Relaxed structures: Cmce Ga(111) on F-43m InAs(110)

2 cells of Ga(111) on 2 of InAs(110), with [1-10] along [1-10]; the film is strained by +3.2% and −2.1% in the plane and −0.2% along its normal. The learned potential PET-MAD placed the film on the substrate, for up to three pairs of terminations. DFT then relaxed up to 6 Å on each side of the interface, with the rest of the substrate held and the rest of the film rigid, and the same atoms of each slab alone.

The interface (As22Ga32In22), relaxed in r2SCAN+rVV10:
76
Lattice="4.3047 0 0 0 12.1754 0 0 0 48" pbc="T T F"
As 2.158 1.722 7.202
As 2.158 7.81 7.202
In 0.003 0.433 7.935
In 0.003 6.521 7.935
In 2.162 3.034 9.514
In 2.162 9.122 9.514
As 0.009 4.554 9.636
As 0.009 10.642 9.636
As 2.156 1.553 11.729
As 2.156 7.641 11.729
In 0.003 0.021 11.788
In 0.003 6.109 11.788
In 2.152 3.044 13.905
As 0 4.566 13.905
In 2.152 9.132 13.905
As 0 10.653 13.905
In 0 0 16.058
As 2.152 1.522 16.058
In 0 6.088 16.058
As 2.152 7.61 16.058
In 2.152 3.044 18.21
As 0 4.566 18.21
In 2.152 9.132 18.21
As 0 10.653 18.21
In 0 0 20.362
As 2.152 1.522 20.362
In 0 6.088 20.362
As 2.152 7.61 20.362
In 2.152 3.044 22.515
As 0 4.566 22.515
In 2.152 9.132 22.515
As 0 10.653 22.515
As 2.1 1.489 24.633
In 0.052 6.092 24.667
As 2.203 7.607 24.66
In 4.251 12.158 24.674
In 2.222 3.037 26.741
As 0.039 4.536 26.792
In 2.098 9.152 26.787
As 4.279 10.66 26.842
As 1.688 7.527 28.827
As 2.599 1.52 28.852
In 3.837 5.962 28.957
In 0.454 12.132 29.002
Ga 3.116 2.284 31.117
Ga 1.41 8.199 31.149
Ga 2.884 5.059 31.335
Ga 0.632 10.994 31.405
Ga 0.769 3.788 32.022
Ga 2.872 9.992 32.196
Ga 3.697 7.401 32.374
Ga 1.308 1.203 32.461
Ga 3.606 5.167 33.924
Ga 1.363 11.252 34.003
Ga 0.344 2.721 34.502
Ga 2.514 8.775 34.508
Ga 0.478 7.412 34.839
Ga 2.626 1.325 34.852
Ga 1.576 5.017 35.373
Ga 3.678 11.099 35.435
Ga 1.341 2.752 36.911
Ga 3.493 8.84 36.911
Ga 2.346 0.227 37.324
Ga 0.193 6.315 37.324
Ga 2.507 4.978 38.014
Ga 0.355 11.065 38.014
Ga 3.579 2.569 38.24
Ga 1.427 8.657 38.24
Ga 3.325 0.396 39.744
Ga 1.173 6.484 39.744
Ga 2.588 3.616 40.573
Ga 0.436 9.704 40.573
Ga 0.46 2.374 40.74
Ga 2.612 8.461 40.74
Ga 3.376 5.945 40.858
Ga 1.224 12.033 40.858

The strained slab of Cmce Ga(111) alone (Ga32), relaxed in r2SCAN+rVV10:
32
Lattice="4.3047 0 0 0 12.1754 0 0 0 23.04" pbc="T T F"
Ga 3.766 1.729 6.698
Ga 1.61 7.817 6.697
Ga 2.459 5.35 6.956
Ga 0.307 11.437 6.957
Ga 0.373 4.029 7.088
Ga 2.527 10.114 7.091
Ga 1.664 1.401 7.885
Ga 3.813 7.491 7.886
Ga 3.631 5.208 9.364
Ga 1.48 11.295 9.366
Ga 0.366 2.789 9.768
Ga 2.517 8.877 9.771
Ga 2.681 1.409 10.316
Ga 0.527 7.496 10.315
Ga 1.61 5.028 10.791
Ga 3.762 11.116 10.791
Ga 1.355 2.737 12.282
Ga 3.508 8.825 12.282
Ga 2.36 0.212 12.695
Ga 0.208 6.299 12.695
Ga 2.522 4.962 13.386
Ga 0.37 11.05 13.386
Ga 3.594 2.553 13.611
Ga 1.442 8.641 13.611
Ga 3.34 0.38 15.116
Ga 1.188 6.468 15.116
Ga 2.603 3.6 15.944
Ga 0.45 9.688 15.944
Ga 0.475 2.358 16.111
Ga 2.627 8.446 16.111
Ga 3.391 5.929 16.23
Ga 1.239 12.017 16.23
